Relaxed structures from a DFT study of CCHCO adsorbed on Cu(111)

They can include metastable forms and reference structures, such as a clean host or a free molecule. Learned potentials proposed many of the starting structures, and made any amorphous part.

A slab (C3Cu64HO), relaxed in rev-vdW-DF2 with the first 32 atoms held:
69
Lattice="10.2041 0 0 -5.102 8.837 0 0 0 22.5" pbc="T T F"
Cu 1.276 0.736 6
Cu 3.826 0.736 6
Cu 6.378 0.736 6
Cu 8.929 0.736 6
Cu 0 2.946 6
Cu 2.551 2.946 6
Cu 5.102 2.946 6
Cu 7.653 2.946 6
Cu -1.276 5.155 6
Cu 1.275 5.155 6
Cu 3.826 5.155 6
Cu 6.378 5.155 6
Cu -2.551 7.364 6
Cu 0 7.364 6
Cu 2.551 7.364 6
Cu 5.102 7.364 6
Cu 0 0 8.083
Cu 2.551 0 8.083
Cu 5.102 0 8.083
Cu 7.653 0 8.083
Cu -1.276 2.209 8.083
Cu 1.275 2.209 8.083
Cu 3.826 2.209 8.083
Cu 6.378 2.209 8.083
Cu -2.551 4.418 8.083
Cu 0 4.418 8.083
Cu 2.551 4.418 8.083
Cu 5.102 4.418 8.083
Cu -3.827 6.628 8.083
Cu -1.276 6.628 8.083
Cu 1.276 6.628 8.083
Cu 3.826 6.628 8.083
Cu -0.032 1.491 10.149
Cu 7.625 1.491 10.149
Cu 6.344 3.705 10.145
Cu -0.042 5.909 10.14
Cu 2.517 5.915 10.146
Cu 5.072 5.904 10.145
Cu -3.856 8.115 10.138
Cu 3.803 8.112 10.13
Cu 2.519 1.509 10.167
Cu 5.069 1.495 10.153
Cu -1.3 3.705 10.157
Cu 1.253 3.696 10.171
Cu 3.78 3.693 10.169
Cu -2.555 5.895 10.186
Cu -1.313 8.12 10.15
Cu 1.247 8.116 10.151
Cu 1.245 0.723 12.197
Cu 8.87 0.723 12.191
Cu 3.793 0.759 12.212
Cu 6.338 0.769 12.216
Cu -0.082 2.864 12.2
Cu 5.071 2.975 12.214
Cu 7.579 2.964 12.196
Cu 3.792 5.187 12.21
Cu 6.328 5.185 12.216
Cu 1.257 5.258 12.196
Cu -2.598 7.395 12.21
Cu -0.044 7.44 12.194
Cu 2.521 7.41 12.197
Cu 5.062 7.382 12.207
Cu 2.552 2.956 12.365
Cu -1.353 5.204 12.369
C 0.012 4.433 13.449
C 1.924 2.992 14.283
C 0.482 3.495 14.319
O 2.518 2.593 15.244
H -0.09 3.094 15.168

A slab (C3Cu64HO), relaxed in rev-vdW-DF2 with the first 32 atoms held:
69
Lattice="10.2041 0 0 -5.102 8.837 0 0 0 22.5" pbc="T T F"
Cu 1.276 0.736 6
Cu 3.826 0.736 6
Cu 6.378 0.736 6
Cu 8.929 0.736 6
Cu 0 2.946 6
Cu 2.551 2.946 6
Cu 5.102 2.946 6
Cu 7.653 2.946 6
Cu -1.276 5.155 6
Cu 1.275 5.155 6
Cu 3.826 5.155 6
Cu 6.378 5.155 6
Cu -2.551 7.364 6
Cu 0 7.364 6
Cu 2.551 7.364 6
Cu 5.102 7.364 6
Cu 0 0 8.083
Cu 2.551 0 8.083
Cu 5.102 0 8.083
Cu 7.653 0 8.083
Cu -1.276 2.209 8.083
Cu 1.275 2.209 8.083
Cu 3.826 2.209 8.083
Cu 6.378 2.209 8.083
Cu -2.551 4.418 8.083
Cu 0 4.418 8.083
Cu 2.551 4.418 8.083
Cu 5.102 4.418 8.083
Cu -3.827 6.628 8.083
Cu -1.276 6.628 8.083
Cu 1.276 6.628 8.083
Cu 3.826 6.628 8.083
Cu 2.514 1.494 10.15
Cu 7.623 1.49 10.148
Cu 1.247 3.695 10.149
Cu 6.349 3.701 10.145
Cu -2.581 5.906 10.145
Cu -0.03 5.909 10.147
Cu 5.079 5.904 10.137
Cu -0.024 1.49 10.152
Cu 5.065 1.493 10.152
Cu -1.284 3.687 10.173
Cu 3.781 3.699 10.167
Cu 2.525 5.907 10.153
Cu -3.864 8.131 10.168
Cu -1.311 8.123 10.152
Cu 1.244 8.119 10.154
Cu 3.8 8.117 10.153
Cu 8.865 0.74 12.202
Cu 3.793 0.756 12.214
Cu 6.334 0.762 12.216
Cu 5.079 2.973 12.209
Cu 7.615 2.969 12.211
Cu -1.314 5.176 12.211
Cu 1.24 5.208 12.199
Cu 3.806 5.199 12.206
Cu 6.344 5.174 12.217
Cu -2.586 7.37 12.209
Cu -0.043 7.388 12.217
Cu 2.507 7.389 12.219
Cu 5.054 7.36 12.206
Cu 1.205 0.687 12.284
Cu -0.035 2.964 12.308
Cu 2.554 3.034 12.279
C 1.368 2.158 13.503
C 1.254 2.208 14.92
H 0.763 1.455 15.546
C 1.806 3.291 15.499
O 2.296 4.25 15.931

A slab (C3Cu64HO), relaxed in rev-vdW-DF2 with the first 32 atoms held:
69
Lattice="10.2041 0 0 -5.102 8.837 0 0 0 22.5" pbc="T T F"
Cu 1.276 0.736 6
Cu 3.826 0.736 6
Cu 6.378 0.736 6
Cu 8.929 0.736 6
Cu 0 2.946 6
Cu 2.551 2.946 6
Cu 5.102 2.946 6
Cu 7.653 2.946 6
Cu -1.276 5.155 6
Cu 1.275 5.155 6
Cu 3.826 5.155 6
Cu 6.378 5.155 6
Cu -2.551 7.364 6
Cu 0 7.364 6
Cu 2.551 7.364 6
Cu 5.102 7.364 6
Cu 0 0 8.083
Cu 2.551 0 8.083
Cu 5.102 0 8.083
Cu 7.653 0 8.083
Cu -1.276 2.209 8.083
Cu 1.275 2.209 8.083
Cu 3.826 2.209 8.083
Cu 6.378 2.209 8.083
Cu -2.551 4.418 8.083
Cu 0 4.418 8.083
Cu 2.551 4.418 8.083
Cu 5.102 4.418 8.083
Cu -3.827 6.628 8.083
Cu -1.276 6.628 8.083
Cu 1.276 6.628 8.083
Cu 3.826 6.628 8.083
Cu 2.519 1.488 10.147
Cu 7.619 1.487 10.141
Cu -2.583 5.91 10.149
Cu -0.033 5.917 10.133
Cu 2.519 5.911 10.131
Cu 5.082 5.907 10.139
Cu -1.31 8.128 10.14
Cu 1.242 8.126 10.144
Cu -0.028 1.49 10.15
Cu 5.064 1.508 10.161
Cu -1.308 3.696 10.152
Cu 1.251 3.698 10.155
Cu 3.806 3.695 10.172
Cu 6.335 3.698 10.168
Cu -3.877 8.109 10.176
Cu 3.815 8.102 10.177
Cu 1.229 0.766 12.209
Cu 3.775 0.754 12.205
Cu 6.337 0.757 12.2
Cu 8.892 0.763 12.204
Cu 7.636 2.944 12.197
Cu -0.032 2.965 12.219
Cu 2.499 2.954 12.213
Cu -1.277 5.173 12.193
Cu 1.216 5.182 12.192
Cu 3.71 5.187 12.189
Cu 6.436 5.173 12.209
Cu -2.567 7.415 12.198
Cu -0.048 7.392 12.204
Cu 2.468 7.411 12.202
Cu 5.049 2.935 12.354
Cu 5.068 7.433 12.379
C 5.031 5.866 13.454
C 5.25 3.499 14.283
C 5.513 4.989 14.378
O 5.268 2.746 15.217
H 6.051 5.287 15.289

A slab (C3Cu64HO), relaxed in rev-vdW-DF2 with the first 32 atoms held:
69
Lattice="10.2041 0 0 -5.102 8.837 0 0 0 22.5" pbc="T T F"
Cu 1.276 0.736 6
Cu 3.826 0.736 6
Cu 6.378 0.736 6
Cu 8.929 0.736 6
Cu 0 2.946 6
Cu 2.551 2.946 6
Cu 5.102 2.946 6
Cu 7.653 2.946 6
Cu -1.276 5.155 6
Cu 1.275 5.155 6
Cu 3.826 5.155 6
Cu 6.378 5.155 6
Cu -2.551 7.364 6
Cu 0 7.364 6
Cu 2.551 7.364 6
Cu 5.102 7.364 6
Cu 0 0 8.083
Cu 2.551 0 8.083
Cu 5.102 0 8.083
Cu 7.653 0 8.083
Cu -1.276 2.209 8.083
Cu 1.275 2.209 8.083
Cu 3.826 2.209 8.083
Cu 6.378 2.209 8.083
Cu -2.551 4.418 8.083
Cu 0 4.418 8.083
Cu 2.551 4.418 8.083
Cu 5.102 4.418 8.083
Cu -3.827 6.628 8.083
Cu -1.276 6.628 8.083
Cu 1.276 6.628 8.083
Cu 3.826 6.628 8.083
Cu -0.029 1.487 10.145
Cu 2.522 1.49 10.148
Cu 7.631 1.486 10.137
Cu -0.037 5.913 10.149
Cu 5.073 5.908 10.148
Cu 3.8 8.119 10.146
Cu 5.076 1.488 10.153
Cu -1.312 3.712 10.167
Cu 1.24 3.704 10.152
Cu 3.796 3.7 10.154
Cu 6.352 3.697 10.153
Cu -2.575 5.91 10.151
Cu 2.515 5.911 10.152
Cu -3.833 8.105 10.175
Cu -1.302 8.113 10.151
Cu 1.232 8.118 10.167
Cu 1.239 0.756 12.212
Cu 3.793 0.791 12.201
Cu 6.358 0.78 12.206
Cu 8.897 0.755 12.217
Cu 7.606 2.94 12.206
Cu -0.034 2.95 12.208
Cu 2.508 2.971 12.217
Cu 5.059 2.972 12.219
Cu 1.242 5.175 12.214
Cu 3.786 5.181 12.216
Cu 6.316 5.159 12.2
Cu 2.53 7.391 12.209
Cu 5.068 7.387 12.212
Cu -1.347 5.104 12.278
Cu -2.578 7.385 12.314
Cu 0.007 7.452 12.28
C -1.177 6.566 13.503
C -1.249 6.643 14.922
C -1.824 5.584 15.523
H -0.878 7.472 15.534
O -2.333 4.643 15.973

A slab (C3Cu64HO), relaxed in rev-vdW-DF2 with the first 32 atoms held:
69
Lattice="10.2041 0 0 -5.102 8.837 0 0 0 22.5" pbc="T T F"
Cu 1.276 0.736 6
Cu 3.826 0.736 6
Cu 6.378 0.736 6
Cu 8.929 0.736 6
Cu 0 2.946 6
Cu 2.551 2.946 6
Cu 5.102 2.946 6
Cu 7.653 2.946 6
Cu -1.276 5.155 6
Cu 1.275 5.155 6
Cu 3.826 5.155 6
Cu 6.378 5.155 6
Cu -2.551 7.364 6
Cu 0 7.364 6
Cu 2.551 7.364 6
Cu 5.102 7.364 6
Cu 0 0 8.083
Cu 2.551 0 8.083
Cu 5.102 0 8.083
Cu 7.653 0 8.083
Cu -1.276 2.209 8.083
Cu 1.275 2.209 8.083
Cu 3.826 2.209 8.083
Cu 6.378 2.209 8.083
Cu -2.551 4.418 8.083
Cu 0 4.418 8.083
Cu 2.551 4.418 8.083
Cu 5.102 4.418 8.083
Cu -3.827 6.628 8.083
Cu -1.276 6.628 8.083
Cu 1.276 6.628 8.083
Cu 3.826 6.628 8.083
Cu 1.238 3.704 10.15
Cu 6.347 3.699 10.148
Cu -0.028 5.904 10.149
Cu 5.074 5.91 10.145
Cu -3.857 8.116 10.145
Cu -1.306 8.118 10.147
Cu 3.803 8.114 10.137
Cu -0.037 1.503 10.168
Cu 2.515 1.495 10.152
Cu 5.071 1.491 10.154
Cu 7.627 1.489 10.153
Cu -1.3 3.7 10.152
Cu 3.789 3.702 10.152
Cu -2.559 5.896 10.173
Cu 2.506 5.908 10.167
Cu 1.25 8.116 10.153
Cu 1.24 0.742 12.209
Cu 8.88 0.733 12.206
Cu 3.783 0.76 12.217
Cu 6.333 0.762 12.219
Cu 7.589 2.949 12.201
Cu 2.517 2.965 12.214
Cu 5.059 2.971 12.216
Cu 3.803 5.183 12.209
Cu 6.34 5.178 12.211
Cu -2.59 7.385 12.211
Cu -0.035 7.417 12.199
Cu 2.531 7.408 12.206
Cu 5.069 7.383 12.217
Cu -0.071 2.897 12.285
Cu -1.311 5.173 12.308
Cu 1.279 5.243 12.278
C 0.093 4.369 13.503
C -0.025 4.421 14.92
H -0.522 3.671 15.545
C 0.532 5.501 15.498
O 1.026 6.46 15.927
